Relaxed point defects in PdPtCd2Sm4O12 (R3)

Each is one defect in a periodic cell, named by the atoms that it adds and removes. Nearby atoms may have rearranged, and its site needn't be the most stable one. Unless it was free, the lattice is the bulk crystal's, which may come from another functional.

Pt in place of one O atom (Cd6O35Pd3Pt4Sm12, charge +1, atomic moments summing to 0.9 μB), loosely relaxed in r2SCAN:
60
Lattice="-8.5895 -4.9592 0 -8.5895 4.9592 0 -2.8632 -1.6531 -9.4675" pbc="T T T"
Pd -8.473 -1.732 -9.382
Pd -11.409 3.3 -9.395
Pd -14.25 -1.665 -9.326
Sm -14.027 1.584 -8.563
O -10.243 -5.181 -8.501
O -10.279 -1.368 -8.513
O -13.592 -3.323 -8.388
O -12.989 -0.407 -8.431
O -15.997 -1.325 -8.317
O -10.79 1.694 -8.314
O -7.803 -3.204 -8.174
O -4.43 -1.289 -8.237
O -7.448 -0.417 -8.238
Sm -11.338 -3.249 -7.787
Sm -8.536 1.662 -7.789
Cd -11.454 -0.025 -6.866
Cd -8.59 -4.932 -6.849
Pt -6.944 -1.836 -6.689
Cd -5.563 0.342 -6.658
O -13.112 1.354 -6.194
O -12.143 -4.631 -5.988
O -9.511 0.402 -5.959
O -9.331 3.052 -6.01
O -9.864 -3.361 -5.883
O -12.14 -1.867 -5.852
O -7.03 1.694 -5.84
Sm -11.615 3.101 -5.742
O -15.723 0.276 -5.256
Sm -14.306 -1.48 -5.168
Sm -8.959 -1.536 -4.922
Pt -5.941 -3.147 -4.787
Pt -8.679 1.708 -4.657
Pt -11.455 -3.353 -4.636
O -4.612 -1.8 -3.979
O -10.529 1.849 -3.829
O -10.674 -4.958 -3.7
O -13.267 -3.191 -3.684
O -7.459 -2.731 -3.482
O -7.603 2.946 -3.45
O -13.686 -0.006 -3.389
O -8.111 0.164 -3.408
O -10.568 -2.016 -3.335
Sm -8.461 -4.869 -3.185
Sm -5.856 -0.092 -3.097
Sm -11.528 0.02 -2.88
Cd -2.848 -1.606 -2.413
Cd -14.27 -1.767 -2.1
Cd -8.507 -1.66 -1.795
O -9.23 -3.61 -1.212
O -6.404 -1.393 -1.174
O -15.637 -0.264 -1.223
O -6.213 1.304 -1.191
O -9.867 -0.149 -1.137
O -12.456 -1.298 -0.951
O -11.978 1.565 -1.007
O -3.87 -0.331 -0.899
O -9.653 3.593 -0.932
Sm -8.454 1.63 -0.753
Sm -14.266 1.449 -0.693
Sm -11.371 -3.303 -0.579

Pt in place of one O atom (Cd6O35Pd3Pt4Sm12, charge -1, atomic moments summing to 1 μB), loosely relaxed in r2SCAN:
60
Lattice="-8.5895 -4.9592 0 -8.5895 4.9592 0 -2.8632 -1.6531 -9.4675" pbc="T T T"
Pd -11.464 3.223 -9.376
Pd -14.245 -1.705 -9.342
Pd -8.537 -1.73 -9.301
O -10.3 -5.314 -8.434
O -7.994 -3.486 -8.423
O -13.48 -3.312 -8.42
O -16.005 -1.413 -8.361
O -10.815 1.61 -8.353
O -4.537 -1.455 -8.295
O -10.292 -1.328 -8.326
O -13.056 -0.445 -8.346
Sm -14.248 1.437 -8.25
O -7.282 -0.202 -8.123
Sm -11.242 -3.299 -7.87
Sm -8.58 1.667 -7.813
Cd -17.197 -0.023 -6.828
Cd -11.443 -0.018 -6.812
Pt -6.731 -1.542 -6.617
Cd -5.511 0.652 -6.544
O -15.233 0.418 -6.077
O -12.896 1.47 -6.107
O -12.093 -4.607 -6.028
O -9.383 3.086 -5.97
O -9.836 -3.386 -5.896
O -12.125 -1.91 -5.88
O -9.512 0.451 -5.902
O -7.095 1.895 -5.898
Sm -11.596 3.198 -5.501
Sm -14.264 -1.394 -5.212
Sm -8.867 -1.545 -5.056
Pt -5.85 -3.175 -4.841
Pt -11.431 -3.352 -4.654
Pt -8.655 1.765 -4.648
O -13.252 -3.216 -3.718
O -7.562 -2.979 -3.686
O -4.668 -1.869 -3.749
O -2.167 -0.059 -3.698
O -10.472 1.869 -3.72
O -16.126 -1.857 -3.589
O -13.642 -0.059 -3.475
O -8.033 0.178 -3.466
O -10.515 -1.975 -3.42
Sm -8.59 -4.917 -3.016
Sm -5.804 -0.083 -2.919
Sm -11.499 0.009 -2.884
Cd -11.453 3.303 -2.259
Cd -14.27 -1.733 -2.11
Cd -8.656 -1.74 -1.989
O -9.314 -3.646 -1.153
O -6.688 -1.453 -1.226
O -15.626 -0.24 -1.184
O -9.842 -0.142 -1.132
O -6.253 1.436 -1.062
O -12.37 -1.35 -1.029
O -4.057 -0.287 -1.049
O -12.025 1.495 -1.006
O -9.605 3.546 -1.027
Sm -14.311 1.556 -0.652
Sm -8.469 1.607 -0.62
Sm -11.458 -3.391 -0.44

Pt in place of one Sm atom (Cd6O36Pd3Pt4Sm11, charge +1), loosely relaxed in r2SCAN:
60
Lattice="-8.5895 -4.9592 0 -8.5895 4.9592 0 -2.8632 -1.6531 -9.4675" pbc="T T T"
Pd -8.583 -1.65 -9.408
Pd -11.449 3.299 -9.439
Pd -14.32 -1.656 -9.33
O -4.632 -1.365 -8.466
O -10.322 -5.232 -8.449
O -7.934 -3.273 -8.359
O -10.836 1.629 -8.437
O -13.663 -3.294 -8.284
O -16.066 -1.389 -8.283
O -10.305 -1.398 -8.345
O -13.221 -0.264 -8.296
O -7.496 -0.294 -8.347
Sm -11.391 -3.336 -7.808
Sm -5.719 -3.237 -7.772
Sm -8.643 1.615 -7.825
Cd -17.202 -0.072 -6.809
Cd -5.651 0.018 -6.81
Cd -11.507 0.055 -6.794
O -9.853 -3.484 -5.919
O -12.108 -1.968 -5.924
O -6.369 -1.827 -5.907
O -15.16 0.417 -5.898
O -9.536 0.363 -5.936
O -7.1 1.546 -5.922
O -3.656 0.042 -5.8
O -12.527 1.775 -5.799
O -9.591 3.144 -5.807
Sm -14.316 -1.653 -5.404
Sm -8.594 -1.647 -5.425
Pt -2.862 -1.653 -4.842
Pt -11.429 -3.406 -4.683
Pt -5.647 -3.232 -4.672
Pt -8.692 1.684 -4.689
O -13.205 -3.042 -3.684
O -7.438 -3.002 -3.7
O -10.358 -1.959 -3.695
O -16.077 -1.916 -3.699
O -4.535 -1.816 -3.676
O -2.161 -0.116 -3.693
O -13.643 0.014 -3.674
O -7.998 0.029 -3.69
O -10.478 1.926 -3.69
Sm -17.092 0.016 -3.086
Sm -5.779 0.062 -3.071
Sm -11.475 -0.073 -3.012
Cd -14.32 -1.659 -2.137
Cd -8.582 -1.657 -2.143
Cd -2.861 -1.644 -1.931
O -9.267 -3.552 -1.238
O -6.604 -1.291 -1.208
O -15.592 -0.131 -1.202
O -4.171 -0.075 -1.211
O -6.403 1.429 -1.18
O -9.433 3.643 -1.23
O -12.391 -1.271 -1.107
O -9.901 -0.172 -1.13
O -12.111 1.397 -1.136
Sm -11.447 -3.279 -0.569
Sm -5.729 -3.309 -0.562
Sm -8.585 1.629 -0.557

Pt in place of one Sm atom (Cd6O36Pd3Pt4Sm11, charge -1), loosely relaxed in r2SCAN:
60
Lattice="-8.5895 -4.9592 0 -8.5895 4.9592 0 -2.8632 -1.6531 -9.4675" pbc="T T T"
Pd -11.481 -6.571 -9.447
Pd -8.588 -1.653 -9.41
Pd -14.358 -1.693 -9.318
O -10.369 -5.158 -8.462
O -10.821 1.663 -8.493
O -7.977 -3.292 -8.368
O -16.192 -1.395 -8.382
O -10.285 -1.331 -8.359
O -4.646 -1.338 -8.431
O -13.224 -0.293 -8.324
O -7.52 -0.306 -8.339
O -13.826 -3.303 -8.25
Sm -11.525 -3.254 -7.861
Sm -5.754 -3.275 -7.888
Sm -8.649 1.589 -7.804
Cd -11.441 0.168 -6.891
Cd -17.307 -0.156 -6.783
Cd -5.774 -0.024 -6.739
O -6.437 -1.967 -6.055
O -12.511 -4.269 -5.983
O -9.92 -3.463 -6.015
O -15.17 0.295 -6.013
O -7.163 1.69 -6.018
O -11.985 -1.703 -5.873
O -9.506 0.371 -5.827
O -12.545 1.686 -5.761
Sm -8.621 -1.69 -5.494
O -9.589 3.134 -5.514
Sm -14.216 -1.677 -5.397
Pt -11.54 3.209 -4.786
Pt -11.431 -3.251 -4.707
Pt -14.31 1.635 -4.75
Pt -8.557 1.626 -4.552
O -7.547 -3.155 -3.83
O -7.686 -0.082 -3.832
O -4.733 -1.872 -3.735
O -13.611 0.041 -3.675
O -2.322 -0.048 -3.75
O -13.117 -2.904 -3.593
O -15.979 -1.915 -3.639
O -10.23 -1.919 -3.642
Sm -17.241 -0.071 -3.133
Sm -11.393 -0.059 -3.005
Sm -5.587 0.111 -3.041
O -9.75 1.528 -2.9
Cd -8.49 -1.671 -2.238
Cd -14.334 -1.576 -2.094
Cd -11.416 3.194 -2.125
O -9.291 -3.524 -1.257
O -15.665 -0.057 -1.259
O -6.595 -1.269 -1.233
O -6.383 1.447 -1.18
O -9.517 3.7 -1.175
O -12.372 -1.284 -1.147
O -4.093 -0.178 -1.146
O -12.113 1.393 -1.135
O -9.83 -0.405 -0.89
Sm -8.652 1.597 -0.709
Sm -11.442 -3.291 -0.564
Sm -5.75 -3.29 -0.582

Pt in place of one Cd atom (Cd5O36Pd3Pt4Sm12, charge +2), loosely relaxed in r2SCAN:
60
Lattice="-8.5895 -4.9592 0 -8.5895 4.9592 0 -2.8632 -1.6531 -9.4675" pbc="T T T"
Pd -8.616 -1.694 -9.338
Pd -14.342 -1.614 -9.318
Pd -11.409 3.302 -9.324
O -10.184 -5.172 -8.32
O -7.98 -3.473 -8.324
O -13.764 -3.27 -8.284
O -10.347 -1.369 -8.342
O -16.203 -1.273 -8.317
O -4.548 -1.323 -8.292
O -7.469 -0.368 -8.299
O -13.197 -0.277 -8.327
O -10.823 1.644 -8.322
Sm -11.503 -3.31 -7.856
Sm -5.702 -3.263 -7.853
Sm -8.563 1.61 -7.856
Pt -8.593 -4.96 -7.016
Cd -11.452 -0.007 -6.814
Cd -5.723 0.001 -6.757
O -9.737 -3.549 -6.012
O -17.821 -1.704 -6.014
O -15.386 0.297 -6.017
O -12.282 -4.67 -5.944
O -12.038 -1.95 -5.947
O -6.478 -1.906 -5.944
O -9.48 0.468 -5.945
O -12.845 1.464 -5.939
O -6.999 1.605 -5.947
Sm -14.25 -1.62 -5.371
Sm -8.649 -1.605 -5.369
Sm -11.452 3.222 -5.369
Pt -11.381 -3.397 -4.697
Pt -5.837 -3.329 -4.695
Pt -8.551 1.757 -4.696
O -13.116 -3.079 -3.678
O -4.696 -2.008 -3.651
O -10.35 -1.931 -3.651
O -7.968 0.107 -3.664
O -7.534 -2.994 -3.619
O -16.015 -1.891 -3.628
O -2.209 -0.078 -3.638
O -13.7 0.014 -3.624
O -10.323 1.93 -3.635
Sm -8.582 -4.948 -3.014
Sm -11.466 -0.002 -2.99
Sm -5.718 -0.016 -3.014
Cd -14.297 -1.686 -2.129
Cd -8.631 -1.629 -2.128
Cd -11.436 3.304 -2.125
O -6.682 -1.272 -1.154
O -9.205 -3.492 -1.065
O -12.414 -1.275 -1.063
O -15.6 -0.194 -1.127
O -9.926 -0.167 -1.072
O -4.153 -0.208 -1.09
O -6.338 1.403 -1.1
O -12.092 1.455 -1.131
O -9.51 3.722 -1.067
Sm -5.739 -3.309 -0.765
Sm -8.587 1.659 -0.573
Sm -11.451 -3.315 -0.537

Pt in place of one Cd atom (Cd5O36Pd3Pt4Sm12, charge +1, atomic moments summing to 1 μB), loosely relaxed in r2SCAN:
60
Lattice="-8.5895 -4.9592 0 -8.5895 4.9592 0 -2.8632 -1.6531 -9.4675" pbc="T T T"
Pd -8.597 -1.682 -9.336
Pd -14.322 -1.63 -9.321
Pd -11.411 3.299 -9.326
O -10.198 -5.189 -8.29
O -8.002 -3.448 -8.287
O -13.73 -3.286 -8.289
O -10.334 -1.359 -8.333
O -16.178 -1.263 -8.291
O -4.552 -1.349 -8.293
O -13.18 -0.274 -8.32
O -7.452 -0.333 -8.304
O -10.813 1.65 -8.32
Sm -11.48 -3.297 -7.85
Sm -5.718 -3.289 -7.867
Sm -8.559 1.626 -7.857
Pt -17.196 -0.011 -6.983
Cd -11.454 -0.001 -6.813
Cd -5.726 -0.004 -6.761
O -9.786 -3.531 -5.982
O -6.476 -1.916 -5.959
O -15.391 0.3 -6.009
O -9.478 0.442 -5.951
O -7.008 1.596 -5.95
O -9.245 3.205 -5.993
O -12.299 -4.66 -5.945
O -12.063 -1.937 -5.943
O -12.846 1.474 -5.947
Sm -14.271 -1.623 -5.376
Sm -8.648 -1.622 -5.382
Sm -11.464 3.233 -5.382
Pt -11.407 -3.376 -4.692
Pt -5.832 -3.329 -4.699
Pt -8.564 1.73 -4.696
O -13.161 -3.066 -3.677
O -4.695 -1.997 -3.663
O -10.355 -1.933 -3.652
O -7.94 0.068 -3.679
O -7.541 -3.009 -3.638
O -16.042 -1.877 -3.649
O -2.22 -0.07 -3.644
O -13.694 0.014 -3.632
O -10.34 1.922 -3.649
Sm -8.594 -4.946 -3.018
Sm -11.455 -0.009 -2.974
Sm -5.72 -0.007 -2.994
Cd -14.31 -1.671 -2.14
Cd -8.601 -1.637 -2.138
Cd -11.437 3.3 -2.134
O -9.207 -3.493 -1.064
O -12.417 -1.28 -1.069
O -6.659 -1.287 -1.139
O -15.597 -0.168 -1.128
O -9.868 -0.164 -1.133
O -4.128 -0.2 -1.085
O -6.357 1.434 -1.142
O -12.083 1.46 -1.122
O -9.502 3.715 -1.079
Sm -14.306 1.653 -0.704
Sm -8.576 1.647 -0.573
Sm -11.447 -3.302 -0.532

Cd in place of one Sm atom (Cd15O84Pd7Pt7Sm27, charge -1), relaxed in r2SCAN:
140
Lattice="-8.5895 -1.6531 -9.4675 5.7264 -6.6122 -9.4675 -2.8632 -8.2653 9.4675" pbc="T T T"
Pd -2.862 -8.264 -18.876
O -4.142 -9.967 -15.321
O -0.746 -8.522 -15.321
O -3.696 -6.303 -15.32
Cd -2.861 -8.264 -14.654
O -1.623 -9.718 -12.931
O -4.739 -8.609 -12.933
O -2.223 -6.465 -12.931
Sm -2.849 -11.578 -12.494
Sm -5.738 -6.617 -12.495
Sm 0.002 -6.597 -12.495
Cd -2.862 -8.265 -11.643
O -3.767 -12.858 -10.628
O -1.278 -11.765 -10.582
O -3.489 -10.131 -10.599
O -6.685 -7.885 -10.582
O -0.931 -7.873 -10.599
O -4.165 -6.788 -10.599
O 1.569 -6.752 -10.629
O -6.387 -5.183 -10.629
O -0.62 -5.143 -10.583
Sm -5.708 -9.892 -10.1
Sm -0.028 -9.915 -10.102
Sm -2.847 -4.985 -10.101
Pd -2.865 -11.584 -9.373
Pd -5.734 -6.601 -9.374
Pd 0.015 -6.608 -9.374
O -4.593 -15.161 -8.412
O -4.617 -11.303 -8.374
O -1.744 -10.216 -8.356
O -5.111 -8.255 -8.356
O 0.649 -8.266 -8.376
O -1.729 -6.321 -8.356
O 3.977 -6.314 -8.411
O -4.615 -5.223 -8.376
O -7.97 -3.317 -8.411
O -2.279 -13.235 -8.326
O -7.457 -6.282 -8.325
O 1.151 -5.274 -8.326
Sm -2.861 -8.264 -7.852
Sm -5.708 -13.26 -7.775
Sm 2.888 -8.233 -7.776
Sm -5.764 -3.301 -7.776
Cd -5.735 -9.941 -6.858
Cd 0.027 -9.915 -6.858
Cd -2.877 -4.937 -6.858
Cd -2.923 -14.934 -6.798
Cd 2.945 -4.984 -6.798
Cd -8.606 -4.875 -6.798
O -3.76 -9.553 -5.951
O -1.296 -8.399 -5.951
O -3.527 -6.841 -5.951
O -0.924 -14.511 -5.92
O -4.14 -13.351 -5.873
O -6.415 -11.826 -5.939
O -0.663 -11.79 -5.92
O 2.001 -9.561 -5.94
O -7.013 -8.406 -5.92
O -9.24 -6.818 -5.918
O 2.181 -6.829 -5.873
O -6.625 -4.614 -5.874
O -0.908 -4.597 -5.92
O 1.58 -3.463 -5.919
O -4.169 -3.405 -5.939
Sm -8.598 -11.576 -5.362
Sm -2.857 -11.558 -5.367
Sm 2.876 -11.576 -5.362
Sm -5.715 -6.622 -5.366
Sm -0.013 -6.613 -5.365
Sm -2.861 -1.639 -5.362
Pt -0.002 -13.222 -4.669
Pt -8.584 -8.261 -4.669
Pt -2.861 -8.265 -4.691
Pt 0.003 -3.31 -4.669
Pt -5.726 -13.211 -4.636
Pt 2.856 -8.272 -4.637
Pt -5.713 -3.309 -4.637
O -2.218 -9.911 -3.65
O -7.495 -12.955 -3.632
O -1.751 -12.938 -3.628
O -4.619 -11.783 -3.646
O 1.119 -11.844 -3.643
O -7.952 -9.921 -3.643
O 3.519 -9.932 -3.633
O -4.608 -7.999 -3.649
O 1.065 -8.028 -3.646
O -7.464 -6.888 -3.628
O -1.758 -6.884 -3.649
O -5.03 -4.983 -3.647
O 0.631 -4.966 -3.628
O -1.751 -3.027 -3.642
O -4.607 -1.905 -3.632
Sm -5.739 -9.898 -3.034
Sm -0.007 -9.941 -3.034
Sm -2.838 -4.955 -3.035
Cd -8.583 -11.57 -2.104
Cd 2.862 -11.566 -2.104
Cd -2.871 -11.549 -2.122
Cd -5.701 -6.613 -2.122
Cd -0.012 -6.632 -2.122
Cd -2.864 -1.657 -2.104
O 2.197 -13.453 -1.183
O -6.612 -11.214 -1.168
O -9.884 -10.051 -1.183
O -4.157 -10.041 -1.154
O 1.569 -10.037 -1.168
O -0.676 -8.499 -1.155
O -3.752 -6.254 -1.155
O -3.541 -3.542 -1.168
O -0.898 -1.29 -1.183
O -0.916 -11.206 -1.137
O -6.382 -8.478 -1.137
O -1.286 -5.11 -1.137
Sm -0.001 -13.226 -0.586
Sm -8.589 -8.261 -0.588
Sm -2.861 -8.264 -0.574
Sm 0.004 -3.306 -0.588
Pd -5.725 -9.925 0.085
Pd 0.009 -9.913 0.086
Pd -2.869 -4.955 0.085
O -5.075 -11.575 1.082
O 0.65 -11.563 1.114
O -7.474 -9.655 1.114
O -1.73 -9.648 1.122
O -4.626 -8.552 1.121
O 1.112 -8.525 1.083
O -2.228 -6.592 1.121
O -4.621 -4.692 1.083
O -1.76 -3.575 1.114
Sm -2.84 -11.603 1.644
Sm -5.763 -6.614 1.643
Sm 0.019 -6.576 1.644
Cd -2.861 -8.264 2.62
O -3.525 -10.149 3.544
O -0.897 -7.896 3.544
O -4.161 -6.747 3.544
O -1.749 -10.19 5.826
O -5.085 -8.265 5.827
O -1.749 -6.338 5.828
Sm -2.861 -8.264 6.411
